Relaxed crystal structures

ScZrInN (P63mc), relaxed in r2SCAN:
{"group": "P6_3mc", "cell": {"a": 3.286, "c": 14.804}, "sites": [["Zr", "2b", "1/3", "2/3", 0.0821], ["Sc", "2b", "1/3", "2/3", 0.4192], ["In", "2b", "1/3", "2/3", 0.7507], ["N", "2a", 0, 0, -0.0027]]}

ScZrInN (P-3m1), relaxed in r2SCAN:
{"group": "P-3m1", "cell": {"a": 3.288, "c": 14.823}, "sites": [["Zr", "2d", "1/3", "2/3", 0.0838], ["Sc", "2d", "1/3", "2/3", 0.4197], ["In", "2d", "1/3", "2/3", 0.748], ["N", "1a", 0, 0, 0], ["N", "1b", 0, 0, 0.5]]}

ScZr3In2N2 (P3m1), relaxed in r2SCAN:
{"group": "P3m1", "cell": {"a": 3.287, "c": 14.867}, "sites": [["N", "1a", 0, 0, 0], ["Zr", "1b", "1/3", "2/3", 0.0836], ["In", "1c", "2/3", "1/3", 0.2515], ["Sc", "1b", "1/3", "2/3", 0.4191], ["N", "1a", 0, 0, 0.4963], ["Zr", "1c", "2/3", "1/3", 0.5821], ["In", "1b", "1/3", "2/3", 0.7485], ["Zr", "1c", "2/3", "1/3", 0.9157]]}

Sc3ZrIn2N2 (P3m1), relaxed in r2SCAN:
{"group": "P3m1", "cell": {"a": 3.277, "c": 14.816}, "sites": [["N", "1a", 0, 0, 0], ["Sc", "1b", "1/3", "2/3", 0.0812], ["In", "1c", "2/3", "1/3", 0.2502], ["Sc", "1b", "1/3", "2/3", 0.4196], ["N", "1a", 0, 0, 0.4983], ["Zr", "1c", "2/3", "1/3", 0.5831], ["In", "1b", "1/3", "2/3", 0.7516], ["Sc", "1c", "2/3", "1/3", 0.9198]]}

Sc2InZrN2 (P63/mmc), relaxed in r2SCAN:
{"group": "P6_3/mmc", "cell": {"a": 3.259, "c": 19.993}, "sites": [["Zr", "2a", 0, 0, 0], ["Sc", "4f", "1/3", "2/3", 0.1249], ["In", "2b", 0, 0, 0.25], ["N", "4f", "1/3", "2/3", 0.5676]]}

ScZrInN (P-6m2), relaxed in r2SCAN:
{"group": "P-6m2", "cell": {"a": 3.281, "c": 14.848}, "sites": [["In", "1e", "2/3", "1/3", 0], ["Zr", "2h", "1/3", "2/3", 0.1678], ["N", "2g", 0, 0, 0.2526], ["Sc", "2i", "2/3", "1/3", 0.3306], ["In", "1d", "1/3", "2/3", 0.5]]}

Sc5Zr3In4N4 (P3m1), relaxed in r2SCAN:
{"group": "P3m1", "cell": {"a": 3.281, "c": 29.632}, "sites": [["N", "1a", 0, 0, 0], ["Sc", "1b", "1/3", "2/3", 0.0406], ["In", "1c", "2/3", "1/3", 0.125], ["Sc", "1b", "1/3", "2/3", 0.2098], ["N", "1a", 0, 0, 0.2491], ["Zr", "1c", "2/3", "1/3", 0.2914], ["In", "1b", "1/3", "2/3", 0.3757], ["Sc", "1c", "2/3", "1/3", 0.46], ["N", "1a", 0, 0, 0.4991], ["Zr", "1b", "1/3", "2/3", 0.5415], ["In", "1c", "2/3", "1/3", 0.6258], ["Sc", "1b", "1/3", "2/3", 0.71], ["N", "1a", 0, 0, 0.7491], ["Zr", "1c", "2/3", "1/3", 0.7916], ["In", "1b", "1/3", "2/3", 0.8758], ["Sc", "1c", "2/3", "1/3", 0.9599]]}

Sc5Zr3In4N4 (P3m1), relaxed in PBEsol:
{"group": "P3m1", "cell": {"a": 3.251, "c": 29.452}, "sites": [["N", "1a", 0, 0, 0], ["Sc", "1b", "1/3", "2/3", 0.0403], ["In", "1c", "2/3", "1/3", 0.1252], ["Sc", "1b", "1/3", "2/3", 0.2102], ["N", "1a", 0, 0, 0.2495], ["Zr", "1c", "2/3", "1/3", 0.2916], ["In", "1b", "1/3", "2/3", 0.3759], ["Sc", "1c", "2/3", "1/3", 0.4602], ["N", "1a", 0, 0, 0.4994], ["Zr", "1b", "1/3", "2/3", 0.5414], ["In", "1c", "2/3", "1/3", 0.6259], ["Sc", "1b", "1/3", "2/3", 0.71], ["N", "1a", 0, 0, 0.7492], ["Zr", "1c", "2/3", "1/3", 0.7913], ["In", "1b", "1/3", "2/3", 0.8757], ["Sc", "1c", "2/3", "1/3", 0.96]]}
